Relaxed structures: Fm-3m ThP(100) on Fm-3m TaN(100)

5 cells of ThP(100) on 9 of TaN(100), with [031] along [011]; the film is strained by +0.6% and +0.6% in the plane and +0.1% along its normal. The learned potential PET-MAD placed the film on the substrate, for up to three pairs of terminations. DFT then relaxed up to 6 Å on each side of the interface, with the rest of the substrate held and the rest of the film rigid, and the same atoms of each slab alone.

The interface (54 N, 20 P, 54 Ta and 20 Th atoms), relaxed in r2SCAN+rVV10:
148
Lattice="9.3095 0 0 0 9.3095 0 0 0 35.84" pbc="T T F"
N 2.826 3.003 6.513
N 5.929 3.003 6.513
N 9.032 3.003 6.513
N 2.826 6.106 6.513
N 5.929 6.106 6.513
N 9.032 6.106 6.513
N 2.826 9.209 6.513
N 5.929 9.209 6.513
N 9.032 9.209 6.513
Ta 1.272 1.448 6.874
Ta 4.376 1.448 6.874
Ta 7.479 1.448 6.874
Ta 1.272 4.551 6.874
Ta 4.376 4.551 6.874
Ta 7.479 4.551 6.874
Ta 1.272 7.654 6.874
Ta 4.376 7.654 6.874
Ta 7.479 7.654 6.874
Ta 2.865 3.025 8.799
Ta 5.969 3.025 8.799
Ta 9.072 3.025 8.799
Ta 2.865 6.128 8.799
Ta 5.969 6.128 8.799
Ta 9.072 6.128 8.799
Ta 2.865 9.231 8.799
Ta 5.969 9.231 8.799
Ta 9.072 9.231 8.799
N 1.314 1.476 9.05
N 4.418 1.476 9.05
N 7.521 1.476 9.05
N 1.314 4.58 9.05
N 4.418 4.58 9.05
N 7.521 4.58 9.05
N 1.314 7.683 9.05
N 4.418 7.683 9.05
N 7.521 7.683 9.05
N 2.802 3.011 11.054
N 5.905 3.011 11.054
N 9.009 3.011 11.054
N 2.802 6.114 11.054
N 5.905 6.114 11.054
N 9.009 6.114 11.054
N 2.802 9.217 11.054
N 5.905 9.217 11.054
N 9.009 9.217 11.054
Ta 1.259 1.462 11.265
Ta 4.362 1.462 11.265
Ta 7.465 1.462 11.265
Ta 1.259 4.565 11.265
Ta 4.362 4.565 11.265
Ta 7.465 4.565 11.265
Ta 1.259 7.668 11.265
Ta 4.362 7.668 11.265
Ta 7.465 7.668 11.265
Ta 3.085 0.159 13.238
Ta 6.201 0.176 13.238
Ta 9.276 0.172 13.244
Ta 0.006 3.263 13.23
Ta 3.061 3.304 13.229
Ta 6.198 3.27 13.23
Ta 3.094 6.385 13.234
Ta 6.178 6.376 13.231
Ta 9.298 6.388 13.234
N 1.54 1.708 13.535
N 4.619 1.73 13.473
N 7.758 4.817 13.462
N 1.53 7.924 13.531
N 4.641 7.937 13.527
N 7.739 1.722 13.59
N 1.522 4.839 13.559
N 4.627 4.805 13.568
N 7.72 7.916 13.569
N 3.082 0.05 15.492
N 6.108 0.148 15.544
N 9.236 0.073 15.514
N 2.999 3.204 15.528
N 6.185 3.209 15.502
N 9.277 3.295 15.534
N 3.052 6.304 15.502
N 6.069 6.316 15.488
N 9.183 6.362 15.506
Ta 4.624 1.675 15.65
Ta 7.605 4.844 15.627
Ta 1.441 1.643 15.731
Ta 7.731 1.656 15.827
Ta 4.552 4.728 15.81
Ta 1.507 4.798 15.789
Ta 1.46 7.839 15.765
Ta 4.586 7.797 15.771
Ta 7.64 7.928 15.814
Ta 2.898 0.393 17.626
Ta 9.068 3.131 17.729
Ta 5.967 3.312 17.732
N 7.763 4.807 17.732
Ta 0.17 6.247 17.712
Ta 6.363 6.452 17.738
N 4.598 1.657 17.793
Ta 3.176 3.362 17.807
Ta 3.08 6.457 17.819
Ta 6.213 9.304 17.836
Ta 9.283 0.213 17.869
N 4.537 8.013 17.916
N 1.482 1.892 17.965
N 1.496 4.693 18.041
N 1.551 8.007 17.987
N 7.539 1.71 18.104
N 4.687 4.998 18.093
N 7.926 7.835 18.097
P 4.085 2.723 20.516
Th 1.319 3.721 20.513
P 0.423 0.785 20.565
Th 7.015 1.868 20.582
P 7.882 4.607 20.606
Th 5.094 5.429 20.571
P 2.345 6.444 20.556
Th 8.693 7.4 20.588
P 6.014 8.384 20.555
Th 3.286 9.138 20.678
Th 0.417 0.887 23.504
P 6.934 1.815 23.492
Th 4.147 2.761 23.486
P 1.359 3.674 23.45
Th 7.875 4.609 23.494
P 5.073 5.545 23.488
Th 2.286 6.467 23.494
P 8.809 7.407 23.485
Th 6.01 8.333 23.5
P 3.204 9.287 23.498
P 0.419 0.895 26.408
Th 6.937 1.826 26.398
P 4.143 2.757 26.408
Th 1.352 3.688 26.398
P 7.867 4.619 26.408
Th 5.075 5.55 26.398
P 2.281 6.481 26.408
Th 8.799 7.412 26.398
P 6.005 8.343 26.408
Th 3.214 9.274 26.398
Th 0.425 0.89 29.176
Th 4.149 2.752 29.176
Th 7.873 4.614 29.176
Th 2.287 6.476 29.176
Th 6.011 8.338 29.176
P 6.943 1.823 29.386
P 1.357 3.684 29.386
P 5.081 5.546 29.386
P 8.805 7.408 29.386
P 3.219 9.27 29.386

The strained slab of Fm-3m ThP(100) alone (20 P and 20 Th atoms), relaxed in r2SCAN+rVV10:
40
Lattice="9.3095 0 0 0 9.3095 0 0 0 22.4" pbc="T T F"
P 0.093 0.859 6.745
P 3.817 2.721 6.745
P 7.541 4.583 6.745
P 1.955 6.445 6.745
P 5.679 8.307 6.745
Th 6.61 1.79 6.956
Th 1.024 3.652 6.956
Th 4.748 5.514 6.955
Th 8.472 7.376 6.955
Th 2.886 9.238 6.956
P 6.607 1.792 9.745
P 1.021 3.654 9.745
P 4.745 5.516 9.745
P 8.469 7.378 9.745
P 2.883 9.24 9.745
Th 0.091 0.861 9.756
Th 3.814 2.723 9.756
Th 7.538 4.585 9.756
Th 1.952 6.447 9.756
Th 5.676 8.309 9.756
Th 6.607 1.793 12.649
Th 1.021 3.655 12.649
Th 4.745 5.517 12.649
Th 8.469 7.379 12.649
Th 2.883 9.241 12.649
P 0.088 0.862 12.658
P 3.812 2.724 12.658
P 7.536 4.586 12.658
P 1.95 6.448 12.658
P 5.674 8.31 12.658
Th 0.094 0.857 15.426
Th 3.818 2.719 15.426
Th 7.542 4.581 15.426
Th 1.956 6.443 15.426
Th 5.68 8.305 15.426
P 6.613 1.79 15.636
P 1.027 3.651 15.636
P 4.751 5.513 15.636
P 8.474 7.375 15.636
P 2.889 9.237 15.636
